Relaxed point defects in Zr5Zn39 (C2/m)

Each is one defect in a periodic cell, named by the atoms that it adds and removes. Nearby atoms may have rearranged, and its site needn't be the most stable one. Unless it was free, the lattice is the bulk crystal's, which may come from another functional.

One Zn vacancy (Zn77Zr10), relaxed in r2SCAN:
87
Lattice="-8.8179 -4.2413 -0.0007 -0.1656 -4.2413 -8.8299 8.9836 -8.4826 8.8307" pbc="T T T"
Zn -2.579 -5.537 -7.375
Zn -7.465 -7.191 -6.406
Zn 1.341 -5.53 -6.39
Zn -4.982 -6.359 -6.201
Zn -0.953 -4.246 -5.816
Zn -2.729 -10.597 -4.887
Zn -1.299 -8.463 -4.891
Zn -2.71 -6.345 -4.894
Zn -4.482 -12.671 -4.42
Zn -0.119 -10.583 -4.421
Zn -4.48 -8.483 -4.409
Zn -8.841 -6.383 -4.394
Zn -0.071 -6.361 -4.407
Zn -4.478 -4.294 -4.394
Zn -6.231 -6.367 -3.927
Zn 2.568 -6.38 -3.919
Zn 1.158 -4.261 -3.924
Zr -1.791 -12.694 -3.056
Zn 0.811 -8.478 -2.998
Zr -1.784 -4.271 -3.047
Zn -3.977 -10.606 -2.613
Zn 4.813 -10.439 -2.637
Zn -3.963 -6.377 -2.622
Zn -1.495 -9.774 -2.409
Zn -1.483 -7.194 -2.424
Zn 0.454 -14.086 -1.763
Zr 3.096 -12.723 -1.841
Zn 0.454 -11.333 -1.758
Zr -5.769 -8.481 -1.753
Zn 0.463 -5.634 -1.764
Zn 0.458 -2.891 -1.766
Zn 2.433 -9.784 -1.429
Zn 2.436 -7.187 -1.438
Zn -6.39 -5.537 -1.443
Zn 4.92 -8.453 -1.088
Zn -3.901 -4.272 -1.135
Zn 5.835 -12.728 -0.802
Zn -3.018 -8.475 -0.829
Zn -1.739 -14.052 -0.429
Zn -1.724 -11.379 -0.426
Zn -1.711 -5.614 -0.441
Zn -1.728 -2.888 -0.447
Zr 0.005 -16.954 0.011
Zn -4.411 -10.582 0.022
Zn 4.42 -10.604 0.008
Zr 0.018 -8.495 0.005
Zn -4.397 -6.362 0.008
Zn -4.384 -2.142 -0.006
Zn 1.746 -14.069 0.441
Zn 1.761 -11.396 0.444
Zn 1.751 -5.594 0.463
Zn 1.734 -2.868 0.457
Zn 3.006 -8.479 0.819
Zn -5.776 -4.248 0.844
Zn 3.92 -12.754 1.105
Zn -4.893 -8.452 1.15
Zn 6.408 -11.424 1.445
Zn -2.404 -9.777 1.44
Zn -2.405 -7.187 1.459
Zn -0.432 -14.115 1.774
Zn -0.431 -11.362 1.778
Zn -0.434 -5.592 1.781
Zr -3.026 -4.243 1.769
Zn -0.44 -2.848 1.78
Zr 5.744 -8.484 1.858
Zn 1.499 -9.803 2.417
Zn 1.479 -7.173 2.427
Zn -4.83 -6.347 2.638
Zn 4.028 -10.768 2.654
Zn 4.014 -6.211 2.659
Zn -0.798 -8.481 3.011
Zr 1.813 -12.754 3.072
Zr 1.807 -4.211 3.063
Zn 3.49 -8.483 3.737
Zn -1.043 -12.742 3.911
Zn 6.354 -10.72 3.921
Zn -2.485 -10.496 3.917
Zn 0.094 -10.603 4.423
Zn 2.674 -10.711 4.929
Zn 1.231 -8.466 4.935
Zn 2.652 -6.246 4.926
Zn 5.516 -8.482 5.11
Zn 0.986 -12.725 5.835
Zn 4.993 -10.754 6.187
Zn -1.311 -11.404 6.429
Zn 7.528 -9.792 6.419
Zn 2.593 -11.43 7.405
